Relaxed surfaces of TmFeO3 (Pnma)

Miller indices refer to the conventional cell with roughly a = 5.6 Å, b = 7.6 Å, c = 5.3 Å. A slab's termination, or an adsorbate's site, needn't be the most stable one. Unless it was free, the lattice is the bulk crystal's, which may come from another functional.

A (121) slab (16 Fe, 48 O and 16 Tm atoms), relaxed in r2SCAN+U:
80
Lattice="7.6163 0 0 -0.4963 10.7297 0 0 0 25.6227" pbc="T T F"
O 6.804 9.168 7.687
O 3.733 1.865 7.893
O -0.123 3.44 7.93
O 3.916 7.155 8.004
O 2.017 5.073 8.159
Tm 1.954 2.894 8.61
Tm 5.603 2.829 8.72
Fe -0.308 10.532 8.732
Fe 4.008 0.237 8.835
Fe 0.192 5.163 8.754
O 5.974 0.666 8.948
Fe 3.735 5.499 8.906
Tm 5.76 7.852 8.916
O 1.749 10.138 8.852
Tm 2.189 8.014 9.052
O 5.743 5.228 9.155
O 0.237 7.031 9.458
O 4.161 9.147 9.83
O 0.888 1.496 9.892
O 3.559 3.732 9.89
O 3.112 6.497 10.446
O 0.601 4.318 10.479
O 7.06 9.62 10.46
O 3.802 0.923 10.658
O 5.968 2.706 10.865
Tm 5.872 0.182 11.186
Tm 1.884 0.047 11.26
O 5.723 7.268 11.267
Tm 6.212 5.11 11.436
Fe -0.05 7.941 11.411
O 1.868 8.607 11.41
Fe 0.291 2.613 11.478
Fe 4.069 2.688 11.53
Fe 3.899 8.013 11.488
Tm 2.243 5.061 11.813
O 2.172 2.741 12.172
O 7.563 0.925 12.433
O 4.345 4.497 12.424
O 0.511 6.311 12.416
O 4.45 9.534 12.626
O 7.223 3.814 12.997
O 4.606 1.692 13.19
O 3.545 7.036 13.207
O -0.289 8.85 13.199
O 1.884 10.606 13.45
Tm 1.813 8.287 13.81
Fe 4.261 0.005 14.145
Fe 0.158 5.334 14.134
Fe -0.013 10.659 14.092
O 2.189 4.741 14.213
Fe 4.107 5.407 14.211
Tm 5.46 8.237 14.187
Tm 6.297 2.436 14.437
Tm 2.668 2.571 14.363
O 5.95 6.079 14.355
O 5.705 10.641 14.757
O 0.75 1.694 14.965
O 3.455 9.03 15.144
O 4.613 3.727 15.163
O 0.945 6.85 15.177
O 3.665 1.122 15.731
O 0.497 9.615 15.733
O -0.105 4.2 15.793
O 3.819 6.316 16.165
O 5.929 8.119 16.468
Tm 1.867 5.334 16.571
O 6.195 1.952 16.675
Tm 5.913 5.495 16.707
Fe 0.321 7.848 16.717
Fe 0.545 2.38 16.788
O 2.307 3.209 16.771
Fe 4.364 2.816 16.891
Fe 3.864 8.184 16.869
Tm 6.069 10.519 16.902
Tm 2.102 10.453 17.013
O 2.039 8.274 17.464
O 0.14 6.192 17.619
O 0.82 0.753 17.73
O 4.179 9.908 17.692
O 4.869 4.179 17.935

A (001) slab (8 Fe, 24 O and 8 Tm atoms), relaxed in r2SCAN+U:
40
Lattice="5.5582 0 0 0 7.5739 0 0 0 27.0402" pbc="T T F"
O 4.634 0.082 8.779
O 4.632 3.706 8.777
O 2.339 5.68 8.881
Tm 0.177 5.68 9.236
Tm 0.089 1.895 9.533
Fe 2.903 3.867 9.572
Fe 2.904 7.492 9.573
O 2.315 1.891 9.686
O 0.968 4.223 10.652
O 0.969 7.132 10.656
O 3.557 4.13 11.333
O 3.558 7.227 11.334
O 5.066 1.892 11.528
Tm 2.161 5.678 12.09
Fe 5.336 3.814 12.202
Fe 5.336 7.545 12.202
Tm 2.951 1.893 12.32
O 0.04 5.68 12.86
O 1.433 0.532 13.247
O 1.434 3.258 13.245
O 4.213 0.529 13.795
O 4.212 3.255 13.794
O 2.819 5.681 14.181
Tm 0.172 1.894 14.72
Fe 2.557 3.816 14.839
Fe 2.557 7.547 14.838
Tm 4.94 5.683 14.95
O 2.287 1.895 15.512
O 0.778 4.134 15.706
O 0.778 7.231 15.708
O 3.748 4.229 16.384
O 3.747 7.138 16.388
O 5.094 1.896 17.354
Tm 2.868 1.892 17.508
Fe 0.125 3.869 17.467
Fe 0.123 7.494 17.469
Tm 2.956 5.681 17.804
O 5.118 5.681 18.159
O 1.853 0.081 18.263
O 1.855 3.705 18.261

A (120) slab (16 Fe, 48 O and 16 Tm atoms), relaxed in r2SCAN+U:
80
Lattice="5.2071 0 0 0 13.4514 0 0 0 27.3898" pbc="T T F"
O 3.451 12.129 7.73
O 1.441 5.731 7.995
O 4.492 3.374 8.121
Tm 2.693 10.213 8.136
O 3.923 8.348 8.19
Fe 2.677 0.213 8.398
O 0.637 10.477 8.412
Fe 2.701 6.979 8.482
Tm 2.527 3.849 8.561
O 1.727 1.806 8.706
O 4.194 0.726 9.386
Fe 5.187 2.414 9.526
O 1.532 8.022 9.576
Tm 5.038 12.138 9.615
O 3.396 5.642 9.673
Fe 5.136 9.159 9.673
Tm 0.271 6.065 9.93
O 1.9 12.777 9.957
O 3.555 10.383 10.052
O 1.053 4.104 10.36
O 3.602 3.099 10.767
O 4.509 7.87 11.095
Tm 2.718 1.102 11.19
O 0.957 10.318 11.153
Fe 2.649 4.741 11.387
Fe 2.552 11.508 11.437
O 0.641 1.589 11.465
Tm 2.447 8.475 11.618
O 4.219 12.572 11.629
O 1.59 6.433 11.872
O 4.208 5.374 12.383
Tm 5.117 3.333 12.596
O 1.634 12.644 12.736
Fe 5.148 7.053 12.848
O 3.202 10.186 12.803
Fe 0.026 0.332 12.897
O 1.973 3.896 13.047
O 3.634 1.5 13.139
Tm 0.067 10.754 13.136
O 0.93 8.719 13.509
O 3.533 7.686 13.88
O 1.031 1.453 14.25
Tm 2.67 5.651 14.253
O 4.576 12.509 14.342
Fe 2.63 2.622 14.492
Fe 2.544 9.353 14.542
O 0.598 6.22 14.586
O 4.237 3.762 14.653
Tm 2.513 13.072 14.793
O 1.604 11.031 15.006
O 4.194 9.972 15.517
O 1.615 3.833 15.76
Tm 5.05 7.93 15.772
O 3.244 1.365 15.924
Fe 5.156 4.897 15.952
Fe 0.046 11.665 16.002
Tm 0.115 1.851 16.199
O 3.561 6.087 16.237
O 1.905 8.535 16.294
O 0.999 13.307 16.622
O 3.657 12.301 17.03
O 0.951 6.022 17.337
O 4.503 3.628 17.431
Tm 2.874 10.341 17.46
Fe 2.532 7.247 17.717
O 0.793 10.764 17.717
Tm 2.434 4.267 17.774
O 4.136 8.383 17.814
Fe 2.584 0.54 17.864
O 1.591 2.227 18.003
O 4.331 1.147 18.683
Tm 5.131 12.557 18.829
Fe 0.098 9.427 18.907
Fe 0.074 2.741 18.991
O 3.24 5.928 18.977
O 1.32 8.057 19.2
Tm 0.089 6.193 19.253
O 1.889 13.032 19.268
O 4.045 10.674 19.395
O 0.847 4.277 19.659
